Relaxed crystal structures

NaZnP (F-43m), relaxed in PBE:
{"group": "F-43m", "cell": {"a": 6.14}, "sites": [["Na", "4b", 0.5, 0.5, 0.5], ["Zn", "4a", 0, 0, 0], ["P", "4c", 0.25, 0.25, 0.25]]}

NaBeN (P4/nmm), relaxed in r2SCAN:
{"group": "P4/nmm", "origin": 2, "cell": {"a": 3.114, "c": 5.86}, "sites": [["Na", "2c", 0.25, 0.25, 0.656], ["Be", "2a", 0.75, 0.25, 0], ["N", "2c", 0.25, 0.25, 0.1513]]}

NaBeN (P63/mmc), relaxed in PBE:
{"group": "P6_3/mmc", "cell": {"a": 2.956, "c": 8.087}, "sites": [["Na", "2a", 0, 0, 0], ["Be", "2d", "1/3", "2/3", 0.75], ["N", "2c", "1/3", "2/3", 0.25]]}

KNaBe2N2 (Aea2), relaxed in PBE:
{"group": "Aea2", "cell": {"a": 5.738, "b": 5.735, "c": 9.975}, "sites": [["K", "4a", 0, 0, 0.2], ["Na", "4a", 0, 0, 0.8855], ["Be", "8b", 0.3711, 0.1288, 0.0054], ["N", "8b", 0.6647, 0.165, 0.0015]]}

Na2MgBeN2 (Cmc21), relaxed in PBE:
{"group": "Cmc2_1", "cell": {"a": 8.952, "b": 6.655, "c": 5.793}, "sites": [["Na", "8b", 0.1703, 0.8108, 0], ["Be", "4a", 0, 0.8949, 0.3676], ["Mg", "4a", 0, 0.6044, 0.6168], ["N", "4a", 0, 0.9147, 0.6706], ["N", "4a", 0, 0.657, 0.2759]]}

KNaBe2N2 (Aea2), relaxed in r2SCAN:
{"group": "Aea2", "cell": {"a": 5.704, "b": 5.701, "c": 9.733}, "sites": [["K", "4a", 0, 0, 0.2], ["Na", "4a", 0, 0, 0.881], ["Be", "8b", 0.3712, 0.1288, 0.0033], ["N", "8b", 0.6648, 0.1651, -0.0012]]}

Na3AlN2 (Ibam), relaxed in PBE:
{"group": "Ibam", "cell": {"a": 5.949, "b": 11.108, "c": 5.255}, "sites": [["Na", "8j", 0.3345, 0.2139, 0], ["Na", "4a", 0, 0, 0.25], ["Al", "4b", 0.5, 0, 0.25], ["N", "8j", 0.1749, 0.4103, 0]]}

NaLiBe2N2 (Aea2), relaxed in r2SCAN:
{"group": "Aea2", "cell": {"a": 5.557, "b": 5.516, "c": 8.49}, "sites": [["Na", "4a", 0, 0, 0.221], ["Li", "4a", 0, 0, 0.9266], ["Be", "8b", 0.3708, 0.1273, 0.0133], ["N", "8b", 0.6651, 0.1702, 0.0043]]}
